Relaxed point defects in Ga2SSe (Pnma)

Each is one defect in a periodic cell, named by the atoms that it adds and removes. Nearby atoms may have rearranged, and its site needn't be the most stable one. Unless it was free, the lattice is the bulk crystal's, which may come from another functional.

One interstitial S atom (Ga32S17Se16, charge -5, atomic moments summing to 0.6 μB), loosely relaxed in r2SCAN+rVV10:
65
Lattice="0 7.3321 -6.3454 0 -7.3321 -6.3454 -15.9543 0 0" pbc="T T T"
S -6.398 0.719 -11.957
Ga -2.676 -2.722 -9.993
Se -9.597 0.759 -9.953
Ga -5.184 0.847 -9.972
Ga -2.747 0.932 -10.041
Ga -5.097 -2.837 -9.87
S -14.577 -2.683 -9.878
S -14.085 0.9 -9.881
Ga -10.772 -1.218 -9.084
Ga -13.198 -1.049 -8.886
Se -6.335 -0.991 -8.851
S -1.714 -0.86 -8.912
Ga -10.63 2.707 -8.921
Se -6.372 2.699 -8.883
S -1.751 2.756 -8.916
Ga -13.046 2.765 -8.843
Ga -13.912 -4.554 -8.734
S -11.782 -4.482 -8.189
Ga -3.257 -3.628 -7.348
S -9.636 -1.223 -7.026
S -9.498 2.589 -6.943
Ga -2.711 -0.896 -6.798
Se -14.28 2.788 -6.753
Ga -2.736 2.76 -6.809
Ga -2.768 6.531 -6.758
Ga -5.116 -1.047 -6.734
Se -14.218 -0.897 -6.671
Ga -5.17 2.689 -6.737
Ga -5.196 6.363 -6.695
Se -14.285 6.461 -6.729
Ga -5.239 -4.809 -6.645
Se -14.652 -4.583 -6.418
S -9.237 -4.605 -6.448
Ga -10.628 4.689 -6.234
Ga -10.555 0.669 -6.046
Ga -10.611 -6.279 -5.837
Ga -10.631 -2.961 -5.814
Se -1.523 4.628 -5.837
Ga -13.079 -6.358 -5.676
Se -1.592 -6.359 -5.747
Ga -13.089 -2.808 -5.664
S -6.254 -2.774 -5.668
Se -1.539 -2.73 -5.673
S -6.22 0.872 -5.728
Se -1.492 0.975 -5.734
S -6.194 4.5 -5.712
Ga -12.912 1.149 -5.556
Ga -13.003 4.546 -5.501
Ga -11.199 2.767 -4.022
Se -9.446 4.566 -4.02
Se -9.426 0.896 -3.905
Ga -5.195 -2.781 -3.62
Se -9.545 -2.687 -3.586
Ga -2.769 -2.73 -3.605
S -14.33 0.853 -3.629
Ga -5.189 0.919 -3.645
Ga -2.742 0.968 -3.612
S -14.089 -2.724 -3.522
Ga -10.677 -0.735 -2.643
Se -6.432 2.697 -2.557
S -1.677 2.759 -2.604
Se -6.354 -0.929 -2.531
S -1.783 -0.882 -2.542
Ga -13.103 -0.847 -2.497
S -9.533 -0.664 -0.645

Ga in place of one Se atom (Ga33S16Se15, charge +1), loosely relaxed in r2SCAN+rVV10:
64
Lattice="0 7.3321 -6.3454 0 -7.3321 -6.3454 -15.9543 0 0" pbc="T T T"
Ga -5.311 -2.721 -10.224
Ga -2.764 0.94 -10.155
Ga -5.186 0.954 -10.234
Ga -2.854 -2.702 -10.14
Ga -8.989 0.71 -10.113
S -14.17 0.873 -9.991
S -14.133 -2.749 -9.937
Se -9.582 -2.5 -9.925
Se -6.534 -0.803 -9.175
Se -6.477 2.725 -9.153
S -1.777 -0.899 -9.108
S -1.777 2.779 -9.104
Ga -13.188 -0.904 -8.857
Ga -13.171 2.649 -8.868
Ga -10.753 -0.645 -8.598
Ga -10.727 2.372 -8.645
Ga -2.828 -4.563 -7.023
Ga -5.262 -4.54 -6.992
Ga -5.317 -0.873 -6.965
Ga -2.863 -0.893 -7.044
Ga -5.29 2.755 -6.971
Ga -2.848 2.772 -7.027
Ga -5.255 6.42 -6.989
Ga -2.818 6.434 -7.021
S -9.6 -4.547 -6.885
S -9.611 6.293 -6.918
Se -14.247 -4.658 -6.758
Se -14.244 6.424 -6.764
Se -14.38 -0.95 -6.722
Se -14.369 2.718 -6.734
S -9.64 -0.956 -6.608
S -9.637 2.701 -6.636
S -6.274 -6.392 -5.953
Se -1.602 -6.393 -5.959
S -6.329 4.6 -5.964
Ga -10.425 -6.466 -5.86
S -6.325 -2.724 -5.95
Se -1.655 -2.716 -5.947
S -6.327 0.944 -5.92
Se -1.67 0.93 -5.949
Se -1.646 4.594 -5.929
Ga -12.96 -6.453 -5.657
Ga -10.704 -2.851 -5.715
Ga -13.126 -2.787 -5.697
Ga -13.155 0.884 -5.658
Ga -13.122 4.554 -5.707
Ga -10.702 4.594 -5.745
Ga -10.713 0.88 -5.625
Ga -5.274 -2.716 -3.864
Ga -2.83 -2.735 -3.796
Ga -5.269 0.936 -3.828
Ga -2.838 0.936 -3.795
Se -9.573 -3.072 -3.573
S -14.131 -2.83 -3.585
S -14.186 0.886 -3.574
Se -9.495 0.886 -3.556
Se -6.474 -0.907 -2.769
S -1.791 -0.898 -2.77
Se -6.48 2.787 -2.774
S -1.815 2.787 -2.777
Ga -13.121 -0.962 -2.593
Ga -10.692 -1.05 -2.595
Ga -13.123 2.73 -2.583
Ga -10.692 2.796 -2.563

Ga in place of one Se atom (Ga33S16Se15, charge +3), relaxed in r2SCAN+rVV10:
64
Lattice="0 7.3321 -6.3454 0 -7.3321 -6.3454 -15.9543 0 0" pbc="T T T"
Ga -8.237 0.856 -10.282
Ga -5.288 -2.828 -10.103
S -14.124 -2.74 -10.067
Se -9.47 -2.708 -10.056
S -14.266 0.943 -10.067
Ga -5.063 0.883 -10.063
Ga -2.843 -2.79 -10.017
Ga -2.657 0.874 -10.022
S -1.769 -0.994 -8.966
Ga -13.254 -0.858 -9.032
Se -6.442 -0.89 -9.043
Se -6.457 2.645 -9.046
S -1.772 2.744 -8.965
Ga -13.296 2.761 -9.026
Ga -10.802 -1.056 -8.901
Ga -10.857 2.984 -8.858
S -9.606 -4.591 -6.85
Ga -2.843 -4.629 -6.872
Se -14.316 -4.549 -6.887
Se -14.351 -0.888 -6.874
S -9.624 -0.883 -6.937
Ga -2.843 -0.943 -6.897
S -9.623 2.749 -6.941
Ga -2.845 2.7 -6.895
Se -14.37 2.772 -6.858
Se -14.315 6.432 -6.884
Ga -2.844 6.38 -6.877
S -9.61 6.455 -6.857
Ga -5.292 -4.561 -6.846
Ga -5.295 -0.916 -6.802
Ga -5.299 2.667 -6.809
Ga -5.294 6.316 -6.844
Ga -10.744 -6.401 -5.957
Se -1.59 -6.458 -5.853
Ga -10.682 -2.742 -5.864
Ga -10.698 0.934 -5.875
Ga -10.677 4.606 -5.862
Ga -13.212 -6.388 -5.771
S -6.365 -2.757 -5.822
Se -1.663 -2.78 -5.813
Ga -13.119 -2.713 -5.824
Ga -13.132 0.942 -5.808
S -6.38 0.877 -5.796
Se -1.659 0.878 -5.799
S -6.365 4.509 -5.824
Se -1.662 4.537 -5.812
Ga -13.117 4.596 -5.825
S -6.305 -6.455 -5.734
Ga -5.29 -2.753 -3.754
Se -9.451 0.928 -3.753
Se -9.478 -2.772 -3.708
Ga -2.843 -2.791 -3.673
S -14.153 -2.695 -3.731
S -14.149 0.945 -3.713
Ga -5.3 0.878 -3.703
Ga -2.865 0.875 -3.665
Ga -13.117 -0.874 -2.675
Ga -13.108 2.758 -2.674
Se -6.501 -0.964 -2.621
S -1.839 -0.957 -2.631
Ga -10.674 -0.862 -2.641
Ga -10.667 2.723 -2.633
Se -6.503 2.721 -2.622
S -1.841 2.708 -2.628

Ga in place of one Se atom (Ga33S16Se15, charge -3), loosely relaxed in r2SCAN+rVV10:
64
Lattice="0 7.3321 -6.3454 0 -7.3321 -6.3454 -15.9543 0 0" pbc="T T T"
Se -9.599 -2.761 -10.08
S -14.266 -2.747 -10.086
S -14.185 0.905 -10.097
Ga -8.949 0.903 -10.1
Ga -2.787 -2.76 -10.01
Ga -5.229 -2.733 -10.02
Ga -5.282 0.91 -10.029
Ga -2.831 0.91 -9.985
Ga -13.054 -0.925 -9.059
Ga -10.577 -0.64 -9.12
Ga -10.571 2.45 -9.117
Ga -13.05 2.728 -9.057
Se -6.515 -0.911 -8.975
S -1.759 -0.915 -8.968
Se -6.502 2.737 -8.971
S -1.76 2.734 -8.967
S -9.763 -4.546 -6.973
S -9.761 6.356 -6.975
Se -14.392 -4.605 -6.9
Ga -2.774 -4.585 -6.868
Se -14.388 -0.923 -6.914
S -9.75 -0.93 -6.851
Ga -5.212 -0.949 -6.863
Ga -2.771 -0.921 -6.853
Se -14.39 2.731 -6.916
S -9.748 2.743 -6.851
Ga -2.772 2.741 -6.852
Ga -5.212 2.761 -6.855
Se -14.393 6.412 -6.898
Ga -2.775 6.402 -6.868
Ga -5.209 -4.589 -6.84
Ga -5.21 6.41 -6.839
Ga -10.759 -2.762 -5.869
Ga -10.753 0.907 -5.864
Ga -10.759 4.575 -5.871
Ga -13.03 -6.428 -5.829
S -6.253 -6.421 -5.812
Se -1.594 -6.424 -5.77
Ga -13.197 -2.76 -5.822
S -6.239 -2.763 -5.79
Se -1.549 -2.766 -5.795
Ga -13.193 0.905 -5.823
S -6.225 0.906 -5.802
Se -1.534 0.911 -5.787
Ga -13.198 4.566 -5.823
S -6.237 4.582 -5.791
Se -1.548 4.584 -5.795
Ga -10.532 -6.428 -5.622
S -14.265 -2.782 -3.74
Se -9.597 -2.763 -3.734
Ga -5.224 -2.776 -3.677
Ga -2.785 -2.751 -3.664
S -14.259 0.9 -3.732
Se -9.623 0.906 -3.698
Ga -5.206 0.912 -3.715
Ga -2.769 0.91 -3.664
Ga -13.222 -0.956 -2.709
Ga -10.795 -0.974 -2.677
Ga -13.224 2.758 -2.711
Ga -10.797 2.785 -2.677
Se -6.419 -0.917 -2.63
S -1.737 -0.922 -2.616
Se -6.422 2.739 -2.628
S -1.738 2.742 -2.618

Ga in place of one Se atom (Ga33S16Se15, charge +2, atomic moments summing to 0.6 μB), loosely relaxed in r2SCAN+rVV10:
64
Lattice="0 7.3321 -6.3454 0 -7.3321 -6.3454 -15.9543 0 0" pbc="T T T"
Ga -8.226 0.855 -10.36
S -14.174 -2.757 -10.069
Ga -5.242 -2.817 -10.1
S -14.385 0.934 -10.055
Ga -5.05 0.887 -10.056
Ga -2.797 -2.787 -10.021
Se -9.567 -2.647 -10.034
Ga -2.645 0.882 -10.017
S -1.733 -0.982 -8.966
Ga -13.312 -0.859 -9.039
Se -6.392 -0.906 -9.027
Ga -10.848 -0.79 -9.008
Ga -13.31 2.727 -9.039
Ga -10.848 2.659 -9.006
Se -6.404 2.671 -9.028
S -1.731 2.747 -8.969
S -9.693 -0.857 -6.968
S -9.694 2.725 -6.965
Ga -2.792 -4.603 -6.89
Se -14.373 -4.542 -6.891
Ga -5.232 -4.547 -6.871
Se -14.387 -0.887 -6.859
Ga -2.797 -0.944 -6.889
Ga -2.8 2.712 -6.894
Se -14.389 2.751 -6.861
Ga -5.23 6.316 -6.872
Se -14.375 6.402 -6.891
Ga -2.791 6.374 -6.89
S -9.687 -4.62 -6.788
Ga -5.245 -0.921 -6.807
Ga -5.248 2.688 -6.812
S -9.687 6.487 -6.791
Se -1.573 -6.446 -5.853
Ga -10.714 -2.711 -5.874
Ga -10.715 4.58 -5.874
Ga -13.322 -6.402 -5.759
Ga -10.86 -6.399 -5.793
S -6.189 -6.449 -5.783
S -6.315 -2.759 -5.823
Se -1.602 -2.774 -5.808
Ga -13.15 -2.717 -5.825
Ga -13.15 0.934 -5.79
Ga -10.714 0.933 -5.847
S -6.32 0.884 -5.797
Se -1.616 0.886 -5.803
S -6.315 4.528 -5.825
Se -1.603 4.542 -5.811
Ga -13.15 4.58 -5.824
Se -9.566 -2.821 -3.69
Ga -5.248 -2.751 -3.75
Ga -2.802 -2.784 -3.675
S -14.175 -2.708 -3.724
S -14.18 0.932 -3.697
Se -9.483 0.933 -3.712
Ga -5.265 0.883 -3.698
Ga -2.827 0.881 -3.669
Ga -13.138 -0.888 -2.663
Ga -13.138 2.754 -2.664
Se -6.476 -0.962 -2.63
Ga -10.698 -0.886 -2.6
S -1.783 -0.949 -2.643
Ga -10.698 2.749 -2.595
Se -6.472 2.732 -2.632
S -1.781 2.71 -2.642

Ga in place of one Se atom (Ga33S16Se15, charge -2, atomic moments summing to 0.5 μB), relaxed in r2SCAN+rVV10:
64
Lattice="0 7.3321 -6.3454 0 -7.3321 -6.3454 -15.9543 0 0" pbc="T T T"
Se -9.531 -2.792 -10.081
S -14.226 -2.745 -10.07
Ga -5.256 -2.749 -10.054
S -14.067 0.905 -10.083
Ga -9.34 0.903 -10.074
Ga -5.277 0.912 -10.056
Ga -2.817 -2.753 -10.014
Ga -2.835 0.911 -10.007
Ga -13.024 -0.956 -9.02
Se -6.488 -0.918 -8.983
S -1.778 -0.916 -8.98
Ga -10.556 -0.828 -8.993
Ga -10.554 2.634 -8.993
Se -6.49 2.739 -8.981
S -1.777 2.737 -8.981
Ga -13.021 2.761 -9.016
S -9.698 -4.531 -6.999
S -9.697 6.338 -6.997
Se -14.352 -4.615 -6.889
Ga -2.805 -4.59 -6.878
Se -14.36 -0.93 -6.898
Ga -2.809 -0.922 -6.88
Se -14.359 2.737 -6.896
Ga -2.808 2.743 -6.881
Se -14.354 6.422 -6.889
Ga -2.804 6.414 -6.878
Ga -5.243 -4.588 -6.845
S -9.686 -0.954 -6.799
Ga -5.251 -0.928 -6.849
Ga -5.25 2.749 -6.849
S -9.686 2.763 -6.801
Ga -5.242 6.408 -6.843
Ga -10.723 0.904 -5.859
Ga -12.983 -6.429 -5.845
Ga -10.496 -6.429 -5.806
S -6.286 -6.422 -5.818
Se -1.602 -6.42 -5.788
Ga -13.167 -2.768 -5.811
Ga -10.731 -2.788 -5.849
S -6.279 -2.759 -5.808
Se -1.596 -2.757 -5.806
Ga -13.164 0.902 -5.815
S -6.277 0.911 -5.806
Se -1.588 0.91 -5.808
Ga -13.168 4.576 -5.809
Ga -10.732 4.596 -5.849
S -6.281 4.579 -5.809
Se -1.598 4.58 -5.806
S -14.225 -2.786 -3.726
Ga -5.256 -2.763 -3.706
Ga -2.817 -2.758 -3.67
Se -9.533 -2.731 -3.734
S -14.226 0.901 -3.725
Se -9.591 0.903 -3.7
Ga -5.235 0.91 -3.721
Ga -2.799 0.91 -3.671
Ga -13.189 -0.953 -2.702
Ga -10.766 -0.966 -2.686
Ga -13.187 2.753 -2.702
Ga -10.764 2.775 -2.689
Se -6.441 -0.916 -2.636
S -1.771 -0.927 -2.63
Se -6.442 2.737 -2.638
S -1.771 2.747 -2.629

Ga in place of one S atom (Ga33S15Se16, charge +1), relaxed in r2SCAN+rVV10:
64
Lattice="0 7.3321 -6.3454 0 -7.3321 -6.3454 -15.9543 0 0" pbc="T T T"
Ga -13.078 1.01 -11.73
Ga -15.641 -0.586 -10.662
S -14.067 -2.817 -10.077
Se -9.568 -2.771 -10.094
Se -9.346 0.927 -10.104
Ga -2.832 -2.764 -9.991
Ga -5.258 -2.74 -10.024
Ga -5.283 0.957 -10.011
Ga -2.867 0.983 -9.961
Ga -13.1 2.617 -9.28
Ga -13.089 -0.79 -9.189
Ga -10.626 -0.839 -9.066
Ga -10.638 2.706 -9.059
Se -6.418 -0.901 -8.924
S -1.852 -0.891 -8.929
Se -6.425 2.803 -8.924
S -1.736 2.76 -8.945
Se -14.361 -0.869 -7.06
Se -14.335 2.717 -7.084
S -9.672 -4.564 -6.909
Ga -2.808 -4.484 -6.878
S -9.704 -0.892 -6.935
S -9.67 2.725 -6.937
S -9.687 6.42 -6.917
Ga -2.806 6.419 -6.867
Se -14.346 -4.657 -6.785
Ga -5.245 -4.539 -6.804
Ga -5.235 -0.89 -6.779
Ga -2.798 -0.88 -6.761
Ga -5.213 2.784 -6.794
Ga -2.771 2.752 -6.85
Ga -5.238 6.431 -6.809
Se -14.226 6.517 -6.774
Ga -13.181 -2.711 -5.903
Ga -10.745 -2.729 -5.92
Ga -13.187 0.929 -5.868
Ga -10.748 0.926 -5.885
Ga -13.122 4.511 -5.908
Ga -10.702 4.559 -5.923
Ga -10.666 -6.399 -5.832
S -6.253 -6.387 -5.781
Se -1.661 -6.37 -5.768
S -6.272 -2.722 -5.752
Se -1.552 -2.718 -5.761
Se -1.547 0.95 -5.753
S -6.247 0.956 -5.76
S -6.274 4.606 -5.773
Se -1.571 4.615 -5.759
S -14.165 -2.747 -3.766
Se -9.54 -2.729 -3.776
S -14.241 0.888 -3.754
Se -9.528 0.912 -3.756
Ga -5.206 -2.722 -3.674
Ga -5.207 0.944 -3.669
Ga -2.768 -2.719 -3.624
Ga -2.768 0.947 -3.616
Ga -13.148 -0.906 -2.72
Ga -10.716 -0.91 -2.659
Se -6.415 -0.891 -2.607
S -1.724 -0.889 -2.583
Ga -13.154 2.618 -2.608
Ga -10.726 2.716 -2.636
Se -6.437 2.76 -2.594
S -1.727 2.792 -2.593

Ga in place of one S atom (Ga33S15Se16, charge +3), loosely relaxed in r2SCAN+rVV10:
64
Lattice="0 7.3321 -6.3454 0 -7.3321 -6.3454 -15.9543 0 0" pbc="T T T"
Ga -15.641 0.293 -10.182
S -14.308 -2.803 -10.054
Ga -2.705 -2.806 -10.065
Ga -5.146 -2.743 -10.061
Ga -5.317 0.933 -10.063
Se -9.615 -2.77 -10.048
Se -9.5 0.913 -10.041
Ga -2.909 0.983 -10.014
S -1.707 -0.847 -9.057
Ga -13.174 -1.095 -8.976
Ga -10.717 -0.892 -8.999
Se -6.384 -0.945 -8.976
S -1.658 2.698 -9.025
Ga -10.625 2.761 -8.987
Se -6.405 2.794 -8.974
Ga -13.051 3.072 -8.882
Se -14.447 2.72 -6.955
S -9.783 -4.579 -6.882
Ga -2.703 -4.512 -6.928
Se -14.447 -0.929 -6.916
S -9.786 -0.915 -6.888
Ga -5.136 -0.902 -6.874
S -9.739 2.743 -6.861
Ga -5.151 2.748 -6.867
Ga -2.711 2.712 -6.912
Se -14.445 6.407 -6.864
S -9.773 6.399 -6.876
Ga -5.166 6.422 -6.855
Ga -2.728 6.357 -6.919
Se -14.462 -4.629 -6.812
Ga -5.149 -4.594 -6.85
Ga -2.684 -0.884 -6.838
Ga -13.127 -6.451 -5.972
Ga -10.675 -6.42 -5.802
S -6.224 -6.411 -5.846
Ga -13.23 -2.77 -5.798
Ga -10.8 -2.745 -5.841
S -6.125 -2.74 -5.818
Se -1.477 -2.739 -5.817
Ga -13.227 0.91 -5.821
Ga -10.795 0.916 -5.832
S -6.152 0.914 -5.818
Se -1.477 0.93 -5.797
Ga -13.234 4.56 -5.801
Ga -10.799 4.564 -5.843
S -6.156 4.582 -5.81
Se -1.5 4.556 -5.839
Se -1.576 -6.435 -5.746
Ga -5.132 -2.751 -3.709
S -14.299 -2.724 -3.698
Se -9.556 -2.702 -3.728
Ga -2.687 -2.733 -3.673
S -14.337 0.903 -3.741
Se -9.575 0.928 -3.709
Ga -5.128 0.92 -3.72
Ga -2.694 0.911 -3.651
Ga -13.223 -0.859 -2.717
Se -6.336 -0.91 -2.654
Ga -13.254 2.664 -2.668
Ga -10.779 -0.89 -2.636
S -1.63 -0.919 -2.626
Ga -10.813 2.725 -2.632
Se -6.329 2.75 -2.644
S -1.621 2.756 -2.639

Ga in place of one S atom (Ga33S15Se16, charge -3), loosely relaxed in r2SCAN+rVV10:
64
Lattice="0 7.3321 -6.3454 0 -7.3321 -6.3454 -15.9543 0 0" pbc="T T T"
Se -0.795 0.915 -11.544
Ga -14.579 0.911 -10.26
S -14.259 -2.85 -10.176
Se -9.575 -2.694 -10.155
Se -9.721 0.904 -10.157
Ga -5.055 0.909 -10.07
Ga -5.204 -2.784 -9.993
Ga -2.772 -2.763 -9.923
Ga -2.571 0.912 -9.909
Ga -13.483 -0.894 -9.167
Ga -13.463 2.705 -9.167
Ga -10.993 -0.931 -9.086
Ga -10.977 2.747 -9.083
Se -6.314 -0.884 -8.926
Se -6.312 2.703 -8.926
S -1.769 -0.991 -8.777
S -1.768 2.814 -8.776
Se -14.352 -4.557 -7.097
Se -14.349 6.361 -7.099
S -9.673 -4.571 -7.008
S -9.789 -0.924 -7.015
S -9.783 2.734 -7.011
S -9.671 6.381 -7.007
Se -14.422 -0.973 -6.869
Se -14.419 2.779 -6.874
Ga -2.713 -5.083 -6.797
Ga -5.143 -4.582 -6.758
Ga -5.15 6.398 -6.76
Ga -2.773 -1.019 -6.702
Ga -5.196 -0.936 -6.737
Ga -5.197 2.755 -6.735
Ga -2.775 2.843 -6.703
Ga -10.82 -6.426 -6.054
Ga -10.764 -2.775 -5.954
Ga -10.8 0.905 -5.963
Ga -10.765 4.586 -5.954
Ga -13.244 -6.43 -5.898
Ga -13.198 -2.802 -5.886
Ga -13.231 0.903 -5.91
Ga -13.199 4.607 -5.884
S -6.25 -6.422 -5.712
Se -1.643 -2.937 -5.727
S -6.278 -2.748 -5.727
S -6.251 0.909 -5.741
Se -1.579 0.913 -5.746
S -6.282 4.566 -5.725
Se -1.643 4.76 -5.727
Se -9.564 -2.826 -3.814
S -14.255 -2.679 -3.832
S -14.157 0.901 -3.782
Se -9.537 0.905 -3.846
Ga -5.203 -2.73 -3.649
Ga -2.771 -2.746 -3.578
Ga -5.207 0.912 -3.644
Ga -2.765 0.912 -3.626
Ga -13.127 -0.954 -2.82
Ga -10.706 -0.954 -2.751
Ga -13.132 2.755 -2.818
Ga -10.712 2.761 -2.752
Se -6.42 -0.916 -2.568
S -1.741 -0.893 -2.585
Se -6.419 2.737 -2.565
S -1.742 2.715 -2.582
Ga -2.72 -0.439 -0.458

Ga in place of one S atom (Ga33S15Se16, charge +2, atomic moments summing to 0.6 μB), loosely relaxed in r2SCAN+rVV10:
64
Lattice="0 7.3321 -6.3454 0 -7.3321 -6.3454 -15.9543 0 0" pbc="T T T"
Ga -15.604 -0.278 -10.499
S -14.2 -2.844 -10.104
Se -9.572 -2.791 -10.103
Se -9.416 0.902 -10.105
Ga -2.801 -2.759 -9.995
Ga -5.231 -2.725 -10.016
Ga -5.29 0.963 -10.008
Ga -2.877 1.003 -9.948
Ga -13.135 -0.951 -9.132
Ga -10.656 -0.893 -9.067
Ga -10.602 2.721 -9.062
Ga -13.07 2.84 -9.124
S -1.783 -0.865 -8.971
Se -6.406 -0.896 -8.92
Se -6.411 2.814 -8.923
S -1.711 2.761 -8.947
Se -14.39 2.717 -7.05
Se -14.409 -0.916 -7.026
S -9.701 -4.579 -6.932
Ga -2.754 -4.484 -6.872
S -9.747 -0.921 -6.943
S -9.703 2.714 -6.936
Ga -2.755 2.757 -6.852
S -9.707 6.384 -6.933
Ga -2.788 6.408 -6.858
Se -14.393 -4.663 -6.822
Ga -5.204 -4.554 -6.79
Ga -5.19 -0.88 -6.798
Ga -2.741 -0.874 -6.771
Ga -5.199 2.783 -6.793
Se -14.334 6.442 -6.82
Ga -5.22 6.441 -6.799
Ga -10.613 -6.425 -5.87
Ga -13.206 -2.75 -5.888
Ga -10.77 -2.757 -5.916
Ga -13.224 0.906 -5.878
Ga -10.78 0.904 -5.894
Ga -13.158 4.513 -5.885
Ga -10.731 4.541 -5.913
S -6.243 -6.383 -5.775
S -6.205 -2.713 -5.76
Se -1.522 -2.716 -5.751
S -6.208 0.945 -5.755
Se -1.529 0.961 -5.751
S -6.239 4.611 -5.766
Se -1.553 4.608 -5.759
Ga -13.07 -6.394 -5.658
Se -1.62 -6.4 -5.725
S -14.229 -2.728 -3.761
Se -9.545 -2.723 -3.782
S -14.287 0.881 -3.767
Se -9.543 0.902 -3.775
Ga -5.18 -2.707 -3.664
Ga -5.175 0.954 -3.658
Ga -2.739 -2.703 -3.61
Ga -2.736 0.953 -3.602
Ga -13.185 -0.889 -2.728
Ga -10.743 -0.906 -2.675
Ga -13.195 2.619 -2.659
Ga -10.753 2.701 -2.667
Se -6.389 -0.88 -2.599
S -1.688 -0.88 -2.565
Se -6.395 2.773 -2.58
S -1.686 2.804 -2.59

Ga in place of one S atom (Ga33S15Se16, charge -2, atomic moments summing to 0.5 μB), relaxed in r2SCAN+rVV10:
64
Lattice="0 7.3321 -6.3454 0 -7.3321 -6.3454 -15.9543 0 0" pbc="T T T"
S -14.25 -2.822 -10.184
Se -9.538 -2.74 -10.186
Ga -14.493 0.909 -10.21
Se -9.727 0.905 -10.177
Ga -5.154 0.907 -9.959
Ga -5.182 -2.765 -9.94
Ga -2.744 -2.753 -9.897
Ga -2.705 0.91 -9.9
Ga -13.393 -0.902 -9.156
Ga -13.39 2.717 -9.157
Ga -10.926 -0.974 -9.086
Ga -10.923 2.785 -9.089
Se -6.376 -0.919 -8.873
Se -6.376 2.731 -8.873
S -1.708 -0.934 -8.849
S -1.71 2.753 -8.849
Se -14.374 -4.544 -7.117
Se -14.372 6.36 -7.115
S -9.707 -4.574 -7.019
S -9.741 -0.915 -7.006
S -9.742 2.733 -7.007
S -9.706 6.394 -7.015
Se -14.397 -0.968 -6.892
Se -14.395 2.785 -6.894
Ga -2.731 -4.627 -6.774
Ga -2.747 -0.931 -6.763
Ga -2.746 2.743 -6.762
Ga -2.73 6.439 -6.771
Ga -5.169 -4.6 -6.73
Ga -5.183 -0.925 -6.726
Ga -5.183 2.741 -6.725
Ga -5.169 6.412 -6.732
Ga -10.879 -6.421 -6.05
Ga -10.761 -2.757 -5.971
Ga -10.778 0.91 -5.973
Ga -10.761 4.576 -5.969
Ga -13.32 -6.423 -5.921
Ga -13.199 -2.8 -5.895
Ga -13.215 0.908 -5.928
Ga -13.198 4.616 -5.894
S -6.217 -6.427 -5.693
Se -1.458 -6.425 -5.673
S -6.214 -2.76 -5.693
Se -1.552 -2.763 -5.695
S -6.223 0.907 -5.698
Se -1.539 0.906 -5.697
S -6.214 4.574 -5.692
Se -1.552 4.574 -5.693
Se -9.535 -2.781 -3.845
S -14.25 -2.699 -3.838
S -14.186 0.902 -3.816
Se -9.552 0.905 -3.832
Ga -5.183 -2.755 -3.594
Ga -2.745 -2.759 -3.553
Ga -5.177 0.907 -3.606
Ga -2.737 0.909 -3.561
Ga -10.739 -0.956 -2.763
Ga -13.162 -0.949 -2.845
Ga -13.167 2.756 -2.848
Ga -10.743 2.764 -2.765
Se -6.386 -0.917 -2.525
S -1.712 -0.923 -2.53
Se -6.386 2.731 -2.524
S -1.711 2.74 -2.533

Se in place of one Ga atom (Ga31S16Se17, charge +1), loosely relaxed in r2SCAN+rVV10:
64
Lattice="0 7.3321 -6.3454 0 -7.3321 -6.3454 -15.9543 0 0" pbc="T T T"
Se -11.318 0.064 -11.768
Se -9.678 0.892 -10.199
Se -9.471 -2.782 -10.105
S -14.155 -2.745 -10.085
Ga -5.225 -2.755 -10.033
Ga -2.784 -2.748 -9.984
S -14.147 0.899 -9.998
Ga -5.203 0.906 -10.045
Ga -2.768 0.91 -9.984
Ga -13.074 -0.997 -8.983
Se -6.422 -0.911 -8.96
S -1.735 -0.921 -8.95
Se -6.422 2.728 -8.965
S -1.738 2.747 -8.954
Ga -13.191 2.832 -9.018
Ga -10.766 2.818 -8.991
Ga -10.633 -1.019 -8.874
Se -14.393 -4.438 -6.986
S -9.605 2.65 -6.977
Se -14.388 6.303 -6.957
Ga -2.785 -4.585 -6.857
S -9.633 -4.547 -6.865
Se -14.365 -0.92 -6.902
Ga -2.786 -0.919 -6.862
Se -14.415 2.736 -6.916
Ga -2.78 2.747 -6.862
S -9.881 6.438 -6.856
Ga -2.765 6.412 -6.857
Ga -5.224 -4.585 -6.806
S -9.581 -0.909 -6.834
Ga -5.225 -0.917 -6.811
Ga -5.221 2.739 -6.818
Ga -5.199 6.415 -6.81
Ga -13.766 -6.365 -5.868
Ga -10.625 -2.8 -5.888
Ga -13.152 0.922 -5.857
Ga -10.699 0.889 -5.869
Ga -10.685 4.379 -5.865
S -6.251 -6.426 -5.781
Se -1.559 -6.415 -5.781
Se -1.589 -2.751 -5.777
Ga -13.072 -2.691 -5.801
S -6.259 -2.748 -5.775
S -6.256 0.915 -5.773
Se -1.584 0.913 -5.782
Ga -13.123 4.489 -5.812
S -6.249 4.579 -5.789
Se -1.575 4.578 -5.776
S -14.244 -2.74 -3.77
S -14.214 0.963 -3.761
Ga -5.225 -2.753 -3.686
Se -9.504 -2.723 -3.664
Se -9.507 0.929 -3.721
Ga -5.218 0.916 -3.68
Ga -2.784 -2.752 -3.635
Ga -2.782 0.912 -3.64
Ga -13.216 -0.889 -2.786
Ga -10.792 -0.868 -2.75
Ga -13.063 2.747 -2.748
Se -6.416 -0.921 -2.594
S -1.736 -0.919 -2.606
Se -6.416 2.746 -2.602
S -1.75 2.748 -2.605
Ga -10.632 2.755 -2.523
